Relaxed structures: I41/amd Sn(110) on P4/nmm HfSiS(001)

10 cells of Sn(110) on 10 of HfSiS(001), with [1-10] along [120]; the film is strained by −1.3% and −4.8% in the plane and +3.0% along its normal. The learned potential PET-MAD placed the film on the substrate, for up to three pairs of terminations. DFT then relaxed up to 6 Å on each side of the interface, with the rest of the substrate held and the rest of the film rigid, and the same atoms of each slab alone.

The interface (Hf40S40Si40Sn60), relaxed in r2SCAN+rVV10:
180
Lattice="3.5148 7.0297 0 -14.0593 7.0297 0 0 0 40.96" pbc="T T F"
S -5.273 3.517 6.64
S -1.758 3.517 6.64
S 1.757 3.517 6.64
S -12.302 7.032 6.64
S -8.788 7.032 6.64
S -5.273 7.032 6.64
S -1.758 7.032 6.64
S 1.757 7.032 6.64
S -8.788 10.547 6.64
S -5.273 10.547 6.64
Hf -3.515 1.759 7.615
Hf 0 1.759 7.615
Hf -10.544 5.274 7.615
Hf -7.03 5.274 7.615
Hf -3.515 5.274 7.615
Hf 0 5.274 7.615
Hf -10.544 8.789 7.615
Hf -7.03 8.788 7.615
Hf -3.515 8.789 7.615
Hf -10.544 12.303 7.615
Si -0.003 0.001 9.727
Si -1.759 1.758 9.728
Si -7.033 3.516 9.727
Si -3.518 3.516 9.727
Si -0.003 3.516 9.727
Si -8.788 5.273 9.728
Si -5.273 5.273 9.728
Si -1.759 5.273 9.728
Si 1.756 5.273 9.728
Si -10.548 7.031 9.727
Si -7.033 7.031 9.727
Si -3.518 7.031 9.727
Si -0.003 7.031 9.727
Si -12.303 8.788 9.728
Si -8.788 8.788 9.728
Si -5.273 8.788 9.728
Si -1.759 8.788 9.728
Si -10.548 10.546 9.727
Si -7.033 10.546 9.727
Si -8.788 12.303 9.728
Hf -5.272 3.515 11.851
Hf -1.757 3.515 11.851
Hf 1.757 3.515 11.851
Hf -12.302 7.03 11.851
Hf -8.787 7.03 11.851
Hf -5.272 7.03 11.851
Hf -1.757 7.03 11.851
Hf 1.757 7.03 11.851
Hf -8.787 10.544 11.851
Hf -5.272 10.544 11.851
S -3.515 1.757 12.74
S 0 1.757 12.74
S -10.544 5.272 12.74
S -7.03 5.272 12.74
S -3.515 5.272 12.74
S 0 5.272 12.74
S -10.544 8.787 12.74
S -7.03 8.787 12.74
S -3.515 8.787 12.74
S -10.544 12.302 12.74
S -5.272 3.515 14.673
S -1.757 3.515 14.673
S 1.757 3.515 14.673
S -12.302 7.03 14.673
S -8.787 7.03 14.673
S -5.272 7.03 14.673
S -1.757 7.03 14.673
S 1.757 7.03 14.673
S -8.787 10.544 14.673
S -5.272 10.544 14.673
Hf -3.515 1.757 15.562
Hf 0 1.757 15.562
Hf -10.544 5.272 15.562
Hf -7.03 5.272 15.562
Hf -3.515 5.272 15.562
Hf 0 5.272 15.562
Hf -10.544 8.787 15.562
Hf -7.03 8.787 15.562
Hf -3.515 8.787 15.562
Hf -10.544 12.302 15.562
Si -1.756 1.757 17.712
Si -3.52 3.515 17.713
Si 0.004 3.515 17.713
Si -8.787 5.272 17.703
Si -5.273 5.272 17.717
Si -1.759 5.272 17.713
Si 1.76 5.272 17.714
Si -14.055 7.03 17.71
Si -10.546 7.03 17.702
Si -7.028 7.029 17.704
Si -3.519 7.029 17.711
Si -0.001 7.029 17.714
Si -12.3 8.787 17.715
Si -8.789 8.787 17.703
Si -5.271 8.787 17.71
Si -1.76 8.786 17.716
Si -10.544 10.545 17.706
Si -7.03 10.545 17.701
Si -3.515 10.544 17.707
Si -8.788 12.302 17.709
Hf -5.284 3.516 19.841
Hf -1.759 3.514 19.826
Hf -12.297 7.028 19.834
Hf -8.789 7.032 19.81
Hf -5.276 7.029 19.835
Hf -1.769 7.032 19.834
Hf 1.768 7.027 19.832
Hf -12.286 10.541 19.838
Hf -8.79 10.547 19.819
Hf -5.273 10.545 19.818
S 0.013 1.784 20.824
S -7.039 5.298 20.811
S -3.521 5.251 20.838
S 0.008 5.279 20.805
S -10.539 8.764 20.816
S -7.036 8.801 20.777
S -3.525 8.792 20.838
S -0.004 8.767 20.816
S -10.534 12.308 20.836
S -7.035 12.284 20.779
Sn -0.638 0.746 23.808
Sn -6.039 3.637 23.814
Sn -11.785 6.487 23.838
Sn -5.747 7.783 23.811
Sn -11.479 10.637 23.791
Sn -3.254 2.336 23.939
Sn -8.963 5.017 23.862
Sn -0.208 5.06 23.919
Sn -2.871 6.522 23.877
Sn -8.603 9.338 23.872
Sn 0.338 2.709 25.834
Sn -8.052 7.021 25.823
Sn -10.86 8.423 25.839
Sn -4.891 9.792 25.819
Sn -10.534 12.574 25.827
Sn -5.238 5.608 25.86
Sn 0.708 7.029 25.935
Sn -2.066 8.479 25.911
Sn -7.688 11.26 25.874
Sn -2.438 4.281 25.98
Sn -7.246 4.526 28.044
Sn -6.895 8.744 28.05
Sn -1.611 1.701 28.1
Sn -4.43 3.122 28.086
Sn 1.534 4.5 28.065
Sn -10.048 5.932 28.065
Sn -1.255 5.931 28.111
Sn -12.877 7.322 28.055
Sn -4.08 7.343 28.056
Sn -9.713 10.142 28.061
Sn -1.024 3.74 30.148
Sn -3.835 5.146 30.148
Sn -6.647 6.552 30.148
Sn 2.14 6.552 30.148
Sn -9.459 7.958 30.148
Sn -0.672 7.958 30.148
Sn -12.271 9.364 30.148
Sn -3.484 9.364 30.148
Sn -6.296 10.77 30.148
Sn -9.108 12.176 30.148
Sn 0.208 0.928 32.315
Sn -2.604 2.334 32.315
Sn -5.416 3.74 32.315
Sn -8.228 5.146 32.315
Sn 0.559 5.146 32.315
Sn -11.04 6.552 32.315
Sn -2.253 6.552 32.315
Sn -5.064 7.958 32.315
Sn -7.876 9.364 32.315
Sn -10.688 10.77 32.315
Sn 0.38 3.037 34.392
Sn -2.432 4.443 34.392
Sn -5.243 5.849 34.392
Sn -8.055 7.255 34.392
Sn 0.732 7.255 34.392
Sn -10.867 8.661 34.392
Sn -2.08 8.661 34.392
Sn -4.892 10.067 34.392
Sn -7.704 11.472 34.392
Sn -10.516 12.879 34.392

The strained slab of I41/amd Sn(110) alone (Sn60), relaxed in r2SCAN+rVV10:
60
Lattice="3.5148 7.0297 0 -14.0593 7.0297 0 0 0 24" pbc="T T F"
Sn -1.857 2.404 6.747
Sn -4.668 3.81 6.746
Sn -7.481 5.215 6.746
Sn 1.307 5.217 6.745
Sn -10.291 6.622 6.746
Sn -1.506 6.623 6.747
Sn -13.102 8.03 6.746
Sn -4.316 8.029 6.746
Sn -7.128 9.435 6.746
Sn -9.941 10.84 6.747
Sn -5.204 6.058 8.749
Sn -8.015 7.464 8.75
Sn -7.664 11.681 8.749
Sn -10.476 13.088 8.748
Sn 0.42 3.247 8.75
Sn -2.392 4.652 8.751
Sn 0.771 7.463 8.75
Sn -10.827 8.87 8.751
Sn -2.041 8.87 8.751
Sn -4.853 10.275 8.75
Sn -0.728 1.518 10.973
Sn -3.54 2.924 10.973
Sn -6.352 4.33 10.973
Sn -9.164 5.736 10.973
Sn -0.375 5.735 10.973
Sn -11.976 7.142 10.973
Sn -3.188 7.141 10.974
Sn -6 8.546 10.974
Sn -8.811 9.953 10.974
Sn -11.622 11.359 10.973
Sn -1.01 3.719 13.035
Sn -3.822 5.125 13.035
Sn -6.633 6.53 13.035
Sn 2.154 6.53 13.035
Sn -9.445 7.936 13.035
Sn -0.658 7.936 13.035
Sn -12.257 9.342 13.035
Sn -3.47 9.342 13.035
Sn -6.282 10.748 13.035
Sn -9.094 12.154 13.035
Sn 0.222 0.906 15.201
Sn -2.59 2.312 15.201
Sn -5.402 3.718 15.201
Sn -8.214 5.124 15.201
Sn 0.573 5.124 15.201
Sn -11.026 6.53 15.201
Sn -2.239 6.53 15.201
Sn -5.051 7.936 15.201
Sn -7.862 9.342 15.201
Sn -10.674 10.748 15.201
Sn 0.394 3.015 17.278
Sn -2.418 4.421 17.278
Sn -5.229 5.827 17.278
Sn -8.041 7.233 17.278
Sn 0.746 7.233 17.278
Sn -10.853 8.639 17.278
Sn -2.066 8.639 17.278
Sn -4.878 10.045 17.278
Sn -7.69 11.451 17.278
Sn -10.502 12.857 17.278
